Relaxed structures from a DFT study of B on C's site at the Si core of the basal 90° Shockley partial in SiC (P63mc)

They can include metastable forms and reference structures, such as a clean host or a free molecule. Learned potentials proposed many of the starting structures, and made any amorphous part.

Carriers that the clean core traps (448 C and 448 Si atoms, charge +2), relaxed in r2SCAN:
896
Lattice="19.5304 -20.1947 -1.4829 17.7455 20.1947 1.5496 0 0 12.3107" pbc="T T T"
C 7.01 -2.978 -0.084
Si 5.332 -2.253 -0.103
C 19.099 -17.969 -0.029
Si 20.902 -17.345 -0.032
C 20.982 -15.451 -0.008
C 15.688 -15.421 -0.007
Si 17.467 -14.796 -0.003
Si 22.777 -14.828 -0.003
C 17.498 -12.906 0.015
C 22.814 -12.922 0.023
Si 15.738 -12.271 0.018
Si 21.042 -12.287 0.021
Si 26.389 -12.32 0.045
C 10.428 -10.413 0.025
C 15.736 -10.395 0.034
C 21.052 -10.391 0.039
Si 13.963 -9.775 0.035
Si 19.273 -9.759 0.041
Si 24.618 -9.754 0.048
C 8.648 -7.949 0.005
Si 10.42 -7.353 0.038
C 31.808 -5.315 0.027
Si 6.934 -4.85 -0.033
Si 28.185 -4.615 0.044
C 33.723 -2.807 -0.002
C 28.183 -2.647 0.023
Si 31.956 -2.16 -0.012
C 26.398 -10.4 0.051
C 13.941 -7.899 0.052
C 19.251 -7.863 0.059
C 24.615 -7.834 0.061
C 29.972 -7.83 0.051
Si 15.696 -7.257 0.06
Si 21.022 -7.233 0.063
Si 26.398 -7.193 0.063
C 10.412 -5.506 0.062
C 15.646 -5.374 0.083
C 20.971 -5.339 0.082
C 26.386 -5.266 0.075
Si 12.139 -4.816 0.084
Si 17.392 -4.727 0.087
Si 22.738 -4.699 0.087
C 12.084 -2.932 0.131
C 17.28 -2.835 0.109
C 22.63 -2.8 0.111
Si 15.482 -2.218 0.121
Si 20.795 -2.192 0.109
Si 26.289 -2.125 0.114
C 15.259 -0.334 0.148
C 20.591 -0.305 0.126
Si 18.772 0.324 0.121
Si 10.32 -2.406 0.156
C 26.109 -0.214 0.239
Si 13.428 0.279 0.196
Si 24.052 0.412 0.156
C 9.897 -0.573 0.452
C 8.309 -0.558 1.101
C 4.434 -2.875 1.448
Si 7.889 -2.39 1.442
C 2.926 -0.318 1.415
C 29.657 -0.218 1.393
Si 4.758 0.293 1.367
C 4.936 2.183 1.431
Si 6.778 2.766 1.438
Si 18.25 -17.329 1.514
C 23.655 -15.472 1.532
C 18.327 -15.44 1.532
Si 14.838 -14.768 1.537
Si 20.112 -14.811 1.535
Si 7.766 -7.346 1.538
C 7.779 -5.493 1.521
C 31.003 -2.768 1.544
Si 2.711 -2.213 1.452
Si 34.666 -2.188 1.532
Si 29.219 -2.095 1.528
C 34.869 -0.291 1.499
Si 36.684 0.335 1.506
Si 31.46 0.395 1.482
C 31.588 2.279 1.52
Si 33.372 2.892 1.527
C 6.819 4.675 1.494
Si 10.43 10.43 1.543
C 15.798 12.31 1.531
C 21.099 12.285 1.534
Si 17.584 12.932 1.528
Si 22.871 12.89 1.535
Si 12.241 12.969 1.528
C 17.641 14.826 1.507
C 22.907 14.765 1.511
Si 14.097 15.482 1.506
Si 19.434 15.452 1.502
C 19.549 17.35 1.471
Si 17.808 17.995 1.474
C 14.857 -12.89 1.554
C 20.15 -12.913 1.556
C 25.487 -12.947 1.577
Si 13.094 -12.264 1.557
Si 18.385 -12.28 1.558
Si 23.712 -12.298 1.567
C 13.088 -10.402 1.57
C 18.388 -10.393 1.576
C 23.725 -10.391 1.582
Si 11.313 -9.801 1.567
Si 16.614 -9.762 1.577
Si 21.943 -9.757 1.582
Si 27.291 -9.756 1.593
C 11.302 -7.942 1.577
C 16.589 -7.874 1.596
C 21.929 -7.85 1.599
C 27.296 -7.824 1.599
Si 13.054 -7.294 1.593
Si 18.352 -7.242 1.601
Si 23.708 -7.215 1.603
Si 29.081 -7.187 1.592
C 13.02 -5.423 1.619
C 18.297 -5.354 1.621
C 23.67 -5.309 1.619
C 29.096 -5.249 1.583
Si 9.542 -4.915 1.602
Si 14.752 -4.751 1.627
Si 20.054 -4.716 1.625
Si 25.45 -4.654 1.621
Si 30.928 -4.675 1.57
C 19.939 -2.821 1.644
C 25.374 -2.738 1.643
Si 18.126 -2.202 1.648
Si 23.506 -2.17 1.647
C 10.511 2.085 1.648
C 15.942 2.202 1.646
C 21.26 2.23 1.633
C 26.439 2.393 1.644
Si 12.304 2.768 1.645
Si 17.701 2.839 1.634
Si 22.988 2.887 1.642
Si 28.164 3.042 1.57
C 12.238 4.671 1.603
C 17.617 4.726 1.606
C 22.926 4.763 1.603
C 28.181 4.875 1.551
Si 8.627 5.284 1.561
Si 14.02 5.33 1.601
Si 19.378 5.368 1.602
Si 24.665 5.437 1.594
Si 29.95 5.464 1.555
C 8.636 7.217 1.554
C 13.993 7.239 1.577
C 19.34 7.259 1.58
C 24.646 7.301 1.574
C 29.954 7.324 1.565
Si 12.204 7.861 1.569
Si 17.557 7.881 1.576
Si 22.868 7.899 1.576
Si 28.18 7.929 1.566
C 12.207 9.776 1.55
C 17.55 9.772 1.556
C 22.857 9.767 1.561
Si 15.776 10.407 1.55
Si 21.088 10.399 1.555
Si 26.397 10.386 1.566
C 9.557 -3.086 1.666
C 14.653 -2.859 1.658
Si 12.867 -2.259 1.679
C 17.928 -0.317 1.66
C 23.286 -0.28 1.681
Si 16.108 0.31 1.677
Si 21.435 0.345 1.657
C 12.579 -0.377 1.761
Si 10.705 0.186 1.891
Si 26.68 0.565 1.909
Si 7.492 0.207 2.748
C 5.617 -0.36 2.877
Si 28.854 0.563 2.879
Si 20.903 -17.345 3.047
Si 6.934 -4.85 3.045
C 7.009 -2.978 2.994
Si 5.331 -2.253 2.975
C 32.251 -0.269 3.014
Si 2.071 0.321 2.963
Si 34.05 0.351 3.043
C 7.684 2.104 2.968
C 2.238 2.213 2.985
Si 4.056 2.825 2.978
Si 5.93 5.33 3.034
C 14.972 14.842 3.047
C 20.287 14.809 3.046
Si 22.069 15.424 3.041
Si 16.778 15.464 3.043
C 16.889 17.364 3.018
C 19.101 -17.97 3.05
C 20.982 -15.451 3.07
C 15.69 -15.423 3.071
Si 17.466 -14.797 3.074
Si 22.777 -14.828 3.075
C 17.499 -12.906 3.093
C 22.814 -12.922 3.1
Si 15.739 -12.271 3.096
Si 21.042 -12.287 3.099
Si 26.389 -12.32 3.123
C 10.428 -10.412 3.103
C 15.736 -10.394 3.112
C 21.052 -10.391 3.117
C 26.398 -10.4 3.128
Si 13.964 -9.774 3.113
Si 19.273 -9.759 3.119
Si 24.619 -9.753 3.125
C 8.647 -7.949 3.083
C 13.941 -7.898 3.13
C 19.251 -7.862 3.136
C 24.616 -7.833 3.139
C 29.974 -7.831 3.131
Si 10.42 -7.353 3.116
Si 15.697 -7.256 3.138
Si 21.023 -7.232 3.141
Si 26.399 -7.187 3.14
C 10.412 -5.506 3.139
C 31.813 -5.321 3.11
Si 28.181 -4.593 3.118
C 33.736 -2.814 3.079
C 28.176 -2.605 3.088
Si 31.974 -2.162 3.072
C 34.206 2.24 3.061
C 29.022 2.405 3.066
Si 9.545 2.691 3.139
Si 30.779 2.959 3.07
C 9.528 4.625 3.118
C 14.937 4.71 3.145
C 20.279 4.738 3.143
C 25.547 4.836 3.134
C 30.816 4.823 3.083
Si 11.321 5.294 3.132
Si 16.709 5.354 3.14
Si 22.029 5.388 3.14
Si 27.299 5.479 3.101
C 11.311 7.218 3.11
C 16.672 7.252 3.118
C 21.998 7.269 3.118
C 27.295 7.331 3.103
Si 9.531 7.86 3.094
Si 14.884 7.872 3.113
Si 20.218 7.887 3.115
Si 25.519 7.92 3.112
C 9.537 9.785 3.083
C 14.882 9.772 3.093
C 20.207 9.769 3.097
C 25.511 9.776 3.105
Si 13.105 10.413 3.086
Si 18.437 10.405 3.091
Si 23.736 10.391 3.098
C 13.125 12.329 3.07
C 18.456 12.3 3.07
C 23.739 12.261 3.079
Si 14.92 12.942 3.066
Si 20.233 12.92 3.068
C 15.646 -5.374 3.161
C 20.972 -5.338 3.159
C 26.385 -5.258 3.152
Si 12.139 -4.816 3.162
Si 17.392 -4.727 3.164
Si 22.74 -4.697 3.163
C 12.084 -2.933 3.209
C 17.28 -2.835 3.185
C 22.634 -2.796 3.181
Si 10.32 -2.406 3.234
Si 15.482 -2.218 3.198
Si 20.799 -2.19 3.182
Si 26.234 -2.086 3.199
C 15.259 -0.334 3.225
C 20.601 -0.304 3.192
Si 18.777 0.325 3.192
C 13.248 2.17 3.197
C 18.611 2.215 3.174
C 23.872 2.261 3.18
Si 15.02 2.818 3.179
Si 20.357 2.854 3.171
Si 25.566 2.982 3.178
Si 13.428 0.279 3.273
Si 24.063 0.374 3.258
C 25.854 -0.225 3.353
C 9.897 -0.573 3.53
C 8.309 -0.558 4.178
C 29.632 -0.198 4.42
Si 4.757 0.293 4.445
C 4.433 -2.875 4.527
Si 7.889 -2.39 4.519
Si 2.71 -2.213 4.531
C 2.924 -0.318 4.494
Si 31.422 0.388 4.534
C 4.936 2.183 4.509
Si 6.778 2.766 4.516
C 19.55 17.35 4.549
C 17.999 19.892 4.528
Si 18.247 -17.33 4.592
C 23.655 -15.472 4.61
C 18.327 -15.441 4.61
Si 14.836 -14.771 4.612
Si 20.112 -14.811 4.612
C 14.856 -12.892 4.631
C 20.15 -12.913 4.634
Si 13.094 -12.264 4.632
Si 18.384 -12.281 4.636
Si 23.712 -12.298 4.645
C 13.088 -10.403 4.648
Si 11.313 -9.801 4.645
Si 7.766 -7.347 4.616
C 7.779 -5.493 4.599
Si 30.925 -4.669 4.646
C 30.998 -2.763 4.618
Si 34.671 -2.189 4.613
Si 29.213 -2.061 4.593
C 34.878 -0.292 4.585
Si 36.685 0.334 4.588
C 31.591 2.275 4.593
Si 33.368 2.887 4.602
Si 28.168 3.033 4.62
C 6.819 4.675 4.572
C 28.18 4.874 4.626
Si 8.627 5.284 4.638
Si 29.951 5.461 4.626
C 8.636 7.217 4.632
C 29.954 7.324 4.641
Si 12.204 7.861 4.646
Si 28.181 7.93 4.644
C 12.207 9.776 4.628
C 17.55 9.772 4.634
C 22.856 9.769 4.639
Si 10.43 10.43 4.622
Si 15.776 10.406 4.628
Si 21.087 10.4 4.633
Si 26.396 10.386 4.643
C 15.798 12.31 4.609
C 21.099 12.285 4.612
Si 17.584 12.931 4.606
Si 22.87 12.89 4.613
Si 12.243 12.966 4.609
C 17.642 14.825 4.585
C 22.907 14.765 4.589
Si 14.101 15.479 4.586
Si 19.434 15.452 4.58
Si 17.808 17.995 4.552
C 25.487 -12.947 4.654
C 18.388 -10.393 4.653
C 23.725 -10.391 4.66
Si 16.614 -9.762 4.655
Si 21.942 -9.757 4.66
Si 27.291 -9.754 4.67
C 11.302 -7.943 4.655
C 16.589 -7.873 4.674
C 21.928 -7.851 4.677
C 27.296 -7.822 4.676
Si 13.054 -7.294 4.671
Si 18.352 -7.242 4.678
Si 23.706 -7.215 4.68
Si 29.08 -7.182 4.667
C 13.02 -5.423 4.696
C 18.297 -5.354 4.698
C 23.666 -5.311 4.697
C 29.093 -5.24 4.657
Si 9.542 -4.915 4.68
Si 14.753 -4.75 4.704
Si 20.054 -4.715 4.701
Si 25.444 -4.654 4.7
C 9.557 -3.086 4.744
C 14.654 -2.858 4.735
C 19.941 -2.82 4.719
C 25.355 -2.75 4.729
Si 18.128 -2.202 4.724
Si 23.489 -2.162 4.729
C 17.93 -0.316 4.734
Si 21.42 0.34 4.742
C 10.511 2.085 4.726
C 15.942 2.202 4.722
C 21.251 2.23 4.713
C 26.434 2.39 4.709
Si 12.305 2.768 4.723
Si 17.701 2.838 4.71
Si 22.981 2.883 4.712
C 12.238 4.671 4.68
C 17.617 4.726 4.683
C 22.922 4.763 4.681
Si 14.021 5.33 4.678
Si 19.378 5.368 4.679
Si 24.659 5.442 4.67
C 13.993 7.239 4.655
C 19.341 7.259 4.657
C 24.643 7.305 4.654
Si 17.558 7.881 4.654
Si 22.867 7.901 4.654
Si 12.868 -2.259 4.757
C 12.58 -0.377 4.839
C 23.224 -0.28 4.77
Si 16.109 0.31 4.752
Si 26.625 0.546 4.943
Si 10.706 0.186 4.969
Si 7.492 0.207 5.825
Si 28.829 0.549 5.908
C 5.617 -0.36 5.955
Si 2.07 0.321 6.043
C 7.685 2.104 6.045
C 19.096 -17.97 6.129
Si 20.901 -17.345 6.125
C 20.981 -15.452 6.148
C 15.687 -15.424 6.147
Si 6.934 -4.85 6.123
C 7.01 -2.978 6.071
Si 5.331 -2.253 6.053
Si 31.967 -2.157 6.144
C 32.232 -0.266 6.084
Si 34.034 0.351 6.116
C 2.237 2.213 6.064
C 34.204 2.239 6.138
C 29.01 2.395 6.132
Si 4.055 2.825 6.056
Si 30.77 2.95 6.133
Si 5.93 5.33 6.112
C 13.126 12.326 6.149
C 18.456 12.301 6.149
Si 14.92 12.941 6.145
Si 20.233 12.92 6.146
C 14.974 14.84 6.127
C 20.287 14.809 6.124
Si 22.069 15.424 6.119
Si 16.779 15.463 6.121
C 16.892 17.363 6.098
Si 17.464 -14.798 6.151
Si 22.776 -14.828 6.153
C 17.498 -12.907 6.171
C 22.813 -12.923 6.178
Si 15.738 -12.272 6.172
Si 21.042 -12.287 6.177
Si 26.388 -12.319 6.2
C 10.428 -10.414 6.181
C 15.736 -10.395 6.19
C 21.051 -10.391 6.195
C 26.398 -10.399 6.206
Si 13.964 -9.775 6.19
Si 19.272 -9.76 6.196
Si 24.619 -9.753 6.203
C 8.648 -7.95 6.161
C 13.942 -7.898 6.208
C 19.25 -7.863 6.214
C 24.615 -7.833 6.216
C 29.972 -7.829 6.207
Si 10.42 -7.353 6.193
Si 15.697 -7.256 6.215
Si 21.021 -7.233 6.218
Si 26.398 -7.188 6.217
C 10.412 -5.506 6.217
C 15.646 -5.373 6.239
C 20.969 -5.339 6.237
C 26.383 -5.261 6.228
C 31.81 -5.319 6.187
Si 12.139 -4.816 6.239
Si 17.393 -4.727 6.242
Si 22.736 -4.699 6.24
Si 28.177 -4.589 6.191
C 33.731 -2.813 6.156
C 28.166 -2.605 6.16
Si 9.545 2.691 6.216
Si 20.353 2.855 6.247
Si 25.561 2.983 6.235
C 9.528 4.625 6.195
C 14.937 4.709 6.223
C 20.277 4.739 6.222
C 25.545 4.837 6.208
C 30.812 4.818 6.157
Si 11.321 5.294 6.209
Si 16.709 5.354 6.218
Si 22.027 5.388 6.215
Si 27.298 5.477 6.171
C 11.311 7.218 6.187
C 16.673 7.252 6.196
C 21.997 7.27 6.196
C 27.295 7.331 6.181
Si 9.53 7.86 6.172
Si 14.885 7.871 6.191
Si 20.218 7.887 6.193
Si 25.519 7.921 6.189
C 9.537 9.785 6.16
C 14.883 9.772 6.171
C 20.207 9.769 6.175
C 25.511 9.776 6.183
Si 13.105 10.412 6.165
Si 18.437 10.405 6.169
Si 23.736 10.391 6.175
C 23.739 12.261 6.157
C 12.085 -2.933 6.286
C 17.282 -2.833 6.263
C 22.622 -2.801 6.263
Si 10.32 -2.406 6.311
Si 15.483 -2.218 6.276
Si 20.792 -2.189 6.261
Si 26.224 -2.087 6.27
C 15.261 -0.333 6.302
C 20.578 -0.304 6.275
Si 18.768 0.324 6.273
Si 24.035 0.372 6.32
C 13.248 2.17 6.274
C 18.607 2.215 6.253
C 23.865 2.261 6.254
Si 15.02 2.818 6.257
C 25.827 -0.227 6.42
Si 13.429 0.279 6.35
C 9.897 -0.573 6.607
C 8.309 -0.558 7.256
C 29.612 -0.203 7.487
Si 4.758 0.292 7.522
C 4.434 -2.875 7.604
Si 7.889 -2.39 7.597
Si 2.711 -2.213 7.609
C 2.927 -0.318 7.571
Si 31.398 0.39 7.595
C 4.936 2.183 7.587
Si 6.778 2.766 7.594
C 6.819 4.675 7.649
C 19.549 17.35 7.628
Si 17.807 17.995 7.632
C 17.996 19.892 7.611
Si 18.244 -17.33 7.67
C 23.655 -15.472 7.688
C 18.324 -15.441 7.688
Si 14.834 -14.771 7.687
Si 20.111 -14.812 7.69
C 14.855 -12.893 7.708
C 20.149 -12.913 7.712
C 25.487 -12.948 7.732
Si 13.092 -12.267 7.709
Si 18.384 -12.281 7.713
Si 23.712 -12.298 7.722
C 13.087 -10.405 7.726
C 18.388 -10.393 7.731
C 23.724 -10.391 7.737
Si 11.313 -9.802 7.722
Si 16.614 -9.762 7.733
Si 21.942 -9.757 7.737
Si 27.291 -9.755 7.748
C 11.302 -7.943 7.733
Si 7.766 -7.347 7.693
Si 13.054 -7.294 7.748
Si 29.079 -7.183 7.743
C 7.779 -5.493 7.676
C 29.09 -5.242 7.731
Si 30.921 -4.669 7.721
C 30.989 -2.763 7.693
Si 34.661 -2.188 7.69
Si 29.203 -2.067 7.662
C 34.854 -0.291 7.668
Si 36.675 0.335 7.669
C 31.583 2.274 7.666
Si 33.361 2.887 7.675
Si 28.163 3.035 7.676
C 28.178 4.873 7.7
Si 8.627 5.284 7.716
Si 24.66 5.44 7.744
Si 29.949 5.46 7.697
C 8.636 7.217 7.71
C 13.993 7.239 7.732
C 19.341 7.259 7.735
C 24.644 7.303 7.733
C 29.954 7.323 7.718
Si 12.204 7.861 7.724
Si 17.558 7.881 7.731
Si 22.867 7.9 7.732
Si 28.18 7.928 7.721
C 12.207 9.776 7.706
C 17.55 9.772 7.712
C 22.856 9.768 7.717
Si 10.43 10.431 7.698
Si 15.776 10.406 7.707
Si 21.087 10.4 7.71
Si 26.397 10.385 7.721
C 15.799 12.31 7.688
C 21.099 12.285 7.689
Si 17.584 12.932 7.684
Si 22.871 12.89 7.69
Si 12.242 12.968 7.685
C 17.641 14.825 7.664
C 22.907 14.765 7.667
Si 14.099 15.481 7.662
Si 19.434 15.453 7.658
C 16.589 -7.874 7.751
C 21.927 -7.852 7.754
C 27.295 -7.823 7.753
Si 18.352 -7.242 7.756
Si 23.704 -7.217 7.758
C 13.02 -5.422 7.774
C 18.297 -5.354 7.777
C 23.664 -5.314 7.775
Si 9.542 -4.915 7.757
Si 14.753 -4.75 7.782
Si 20.054 -4.715 7.78
Si 25.441 -4.661 7.774
C 9.557 -3.086 7.822
C 14.654 -2.858 7.813
C 19.94 -2.82 7.801
C 25.347 -2.756 7.802
Si 12.868 -2.259 7.835
Si 18.127 -2.201 7.804
Si 23.481 -2.167 7.805
C 17.927 -0.315 7.817
C 23.205 -0.284 7.841
Si 16.108 0.31 7.833
Si 21.404 0.341 7.817
C 10.511 2.085 7.803
C 15.941 2.202 7.802
C 21.249 2.23 7.791
C 26.426 2.398 7.772
Si 12.305 2.768 7.801
Si 17.7 2.839 7.789
Si 22.977 2.886 7.781
C 12.238 4.671 7.758
C 17.617 4.726 7.762
C 22.922 4.764 7.759
Si 14.021 5.33 7.756
Si 19.377 5.368 7.757
C 12.58 -0.377 7.916
Si 10.706 0.186 8.046
Si 26.599 0.555 7.967
Si 7.492 0.207 8.903
Si 28.778 0.563 8.934
C 5.618 -0.36 9.032
C 7.01 -2.978 9.149
Si 5.332 -2.253 9.13
Si 2.071 0.321 9.119
C 7.685 2.104 9.123
C 2.237 2.212 9.141
Si 4.056 2.825 9.134
C 19.097 -17.97 9.205
Si 20.901 -17.345 9.202
C 20.981 -15.452 9.225
C 15.683 -15.421 9.226
Si 17.465 -14.797 9.229
Si 22.776 -14.828 9.23
C 17.497 -12.907 9.249
Si 15.737 -12.272 9.25
C 8.648 -7.95 9.238
Si 6.934 -4.85 9.2
C 33.716 -2.805 9.235
C 28.153 -2.618 9.233
Si 31.945 -2.161 9.223
C 32.169 -0.262 9.175
Si 34.019 0.356 9.203
C 34.192 2.241 9.217
C 29.005 2.39 9.197
Si 30.765 2.954 9.198
C 30.809 4.817 9.233
Si 5.93 5.33 9.19
Si 27.302 5.47 9.249
Si 9.53 7.86 9.249
C 9.536 9.785 9.238
C 14.882 9.772 9.248
Si 13.105 10.413 9.243
Si 18.437 10.405 9.247
C 13.125 12.329 9.227
C 18.457 12.3 9.226
C 23.739 12.26 9.234
Si 14.919 12.943 9.224
Si 20.234 12.92 9.224
C 14.971 14.843 9.206
C 20.287 14.809 9.202
Si 22.069 15.424 9.197
Si 16.776 15.465 9.199
C 16.885 17.365 9.176
C 22.813 -12.923 9.255
Si 21.042 -12.287 9.254
Si 26.388 -12.32 9.278
C 10.429 -10.414 9.258
C 15.735 -10.396 9.268
C 21.052 -10.391 9.272
C 26.398 -10.4 9.283
Si 13.963 -9.775 9.268
Si 19.273 -9.76 9.274
Si 24.618 -9.754 9.28
C 13.941 -7.899 9.285
C 19.251 -7.863 9.292
C 24.614 -7.835 9.294
C 29.972 -7.83 9.283
Si 10.42 -7.353 9.271
Si 15.697 -7.256 9.293
Si 21.022 -7.233 9.296
Si 26.396 -7.191 9.295
C 10.412 -5.506 9.295
C 15.646 -5.374 9.316
C 20.971 -5.338 9.315
C 26.379 -5.264 9.306
C 31.806 -5.314 9.266
Si 12.139 -4.816 9.317
Si 17.393 -4.727 9.32
Si 22.738 -4.699 9.32
Si 28.172 -4.601 9.265
C 17.281 -2.834 9.342
C 22.629 -2.798 9.348
Si 20.794 -2.189 9.343
Si 26.219 -2.115 9.336
C 18.609 2.216 9.333
C 23.867 2.265 9.329
Si 9.545 2.691 9.294
Si 15.02 2.818 9.336
Si 20.354 2.856 9.325
Si 25.561 2.986 9.292
C 9.528 4.625 9.273
C 14.937 4.71 9.301
C 20.278 4.739 9.301
C 25.548 4.833 9.289
Si 11.321 5.294 9.287
Si 16.709 5.354 9.296
Si 22.027 5.389 9.293
C 11.311 7.218 9.265
C 16.672 7.252 9.273
C 21.997 7.27 9.274
C 27.297 7.324 9.26
Si 14.884 7.872 9.268
Si 20.218 7.887 9.271
Si 25.52 7.918 9.268
C 20.207 9.769 9.252
C 25.512 9.774 9.261
Si 23.737 10.39 9.253
C 12.085 -2.933 9.364
Si 10.32 -2.406 9.389
Si 15.482 -2.218 9.354
C 15.26 -0.333 9.381
C 20.586 -0.303 9.362
C 25.803 -0.242 9.449
Si 13.428 0.279 9.429
Si 18.77 0.325 9.356
Si 23.998 0.379 9.376
C 13.248 2.17 9.352
C 9.897 -0.573 9.685
C 8.309 -0.558 10.334
C 2.927 -0.318 10.648
C 29.35 -0.191 10.612
Si 4.758 0.292 10.599
Si 18.248 -17.329 10.746
C 4.434 -2.875 10.681
Si 7.89 -2.39 10.674
Si 2.711 -2.213 10.686
C 34.864 -0.29 10.734
Si 36.681 0.335 10.74
Si 31.41 0.431 10.701
C 4.936 2.183 10.664
C 31.566 2.292 10.75
Si 6.778 2.766 10.671
Si 28.18 3.011 10.749
C 6.819 4.675 10.727
C 17.641 14.826 10.741
C 22.907 14.765 10.745
Si 14.094 15.484 10.74
Si 19.434 15.452 10.735
C 19.549 17.35 10.705
Si 17.807 17.995 10.708
C 17.998 19.892 10.685
C 23.655 -15.472 10.765
C 18.325 -15.44 10.764
Si 14.836 -14.77 10.77
Si 20.112 -14.811 10.767
C 14.854 -12.894 10.787
C 20.15 -12.913 10.789
C 25.487 -12.948 10.809
Si 13.091 -12.266 10.788
Si 18.384 -12.28 10.791
Si 23.712 -12.299 10.8
C 13.087 -10.404 10.802
C 18.388 -10.393 10.809
C 23.724 -10.392 10.815
Si 11.313 -9.801 10.8
Si 16.614 -9.762 10.81
Si 21.942 -9.757 10.815
Si 27.291 -9.756 10.825
C 11.302 -7.943 10.81
C 16.589 -7.874 10.829
C 21.928 -7.851 10.832
C 27.295 -7.825 10.831
Si 7.766 -7.347 10.771
Si 13.054 -7.294 10.825
Si 18.352 -7.242 10.834
Si 23.706 -7.217 10.836
Si 29.079 -7.187 10.821
C 7.779 -5.493 10.754
C 29.088 -5.246 10.808
Si 9.542 -4.915 10.835
Si 30.914 -4.665 10.799
C 30.965 -2.74 10.772
Si 34.663 -2.187 10.765
Si 29.153 -2.101 10.758
C 26.443 2.366 10.846
Si 33.365 2.894 10.756
C 12.238 4.671 10.835
C 17.617 4.726 10.84
C 22.924 4.765 10.837
C 28.178 4.849 10.783
Si 8.627 5.284 10.793
Si 14.021 5.33 10.834
Si 19.377 5.368 10.835
Si 24.662 5.438 10.825
Si 29.948 5.454 10.776
C 8.636 7.217 10.787
C 13.992 7.239 10.81
C 19.34 7.259 10.813
C 24.645 7.301 10.81
C 29.952 7.317 10.796
Si 12.204 7.861 10.802
Si 17.557 7.881 10.809
Si 22.868 7.899 10.81
Si 28.18 7.928 10.799
C 12.207 9.776 10.783
C 17.55 9.772 10.789
C 22.857 9.767 10.794
Si 10.43 10.431 10.776
Si 15.776 10.407 10.784
Si 21.088 10.399 10.788
Si 26.397 10.385 10.799
C 15.799 12.311 10.765
C 21.099 12.285 10.767
Si 17.584 12.932 10.762
Si 22.871 12.889 10.768
Si 12.24 12.97 10.764
C 13.02 -5.423 10.852
C 18.297 -5.354 10.854
C 23.668 -5.311 10.854
Si 14.752 -4.751 10.86
Si 20.054 -4.716 10.858
Si 25.447 -4.661 10.857
C 9.557 -3.086 10.899
C 14.653 -2.858 10.891
C 19.939 -2.821 10.879
C 25.368 -2.745 10.892
Si 12.868 -2.259 10.912
Si 18.126 -2.202 10.882
Si 23.495 -2.169 10.891
C 17.927 -0.316 10.896
C 23.248 -0.277 10.934
Si 16.107 0.31 10.911
Si 21.417 0.344 10.904
Si 26.416 0.564 10.945
C 10.511 2.085 10.881
C 15.942 2.202 10.879
C 21.257 2.231 10.87
Si 12.305 2.768 10.879
Si 17.701 2.839 10.868
Si 22.983 2.892 10.861
C 12.58 -0.377 10.994
Si 10.705 0.186 11.124
Si 7.492 0.207 11.981
C 5.617 -0.36 12.11
C 32.208 -0.26 12.233
Si 2.072 0.321 12.195
Si 29.05 0.586 12.214
C 7.685 2.104 12.201
C 2.237 2.213 12.218
Si 4.056 2.825 12.211
Si 34.038 0.356 12.267
C 34.198 2.242 12.291
C 28.986 2.384 12.307
Si 30.783 2.964 12.306
C 30.803 4.818 12.318
Si 5.93 5.33 12.267
Si 27.305 5.473 12.33
C 11.311 7.218 12.342
C 27.297 7.326 12.335
Si 9.53 7.86 12.327
Si 14.884 7.872 12.346
Si 20.218 7.887 12.349
Si 25.521 7.919 12.345
C 9.537 9.785 12.315
C 14.882 9.772 12.326
C 20.208 9.769 12.33
C 25.512 9.774 12.338
Si 13.105 10.413 12.32
Si 18.437 10.405 12.325
Si 23.737 10.39 12.331
C 13.125 12.328 12.303
C 18.457 12.3 12.304
C 23.739 12.26 12.312
Si 14.919 12.943 12.3
Si 20.234 12.92 12.302
C 14.971 14.844 12.281
C 20.287 14.808 12.279
Si 22.069 15.424 12.275
Si 16.777 15.465 12.276
C 16.886 17.365 12.252
C 13.248 2.17 12.43
C 18.612 2.216 12.41
C 23.882 2.274 12.408
Si 9.545 2.691 12.372
Si 15.02 2.818 12.413
Si 20.357 2.856 12.404
Si 25.582 2.979 12.418
C 9.528 4.625 12.351
C 14.937 4.71 12.379
C 20.279 4.739 12.378
C 25.555 4.826 12.361
Si 11.32 5.294 12.365
Si 16.709 5.354 12.374
Si 22.028 5.388 12.373
C 16.672 7.252 12.351
C 21.997 7.269 12.352
C 17.999 19.892 13.76
